Relaxed crystal structures

Al4SbAs3 (P-43m), relaxed in HSEsol:
{"group": "P-43m", "cell": {"a": 5.769}, "sites": [["Al", "4e", 0.259, 0.259, 0.259], ["Sb", "1a", 0, 0, 0], ["As", "3c", 0, 0.5, 0.5]]}
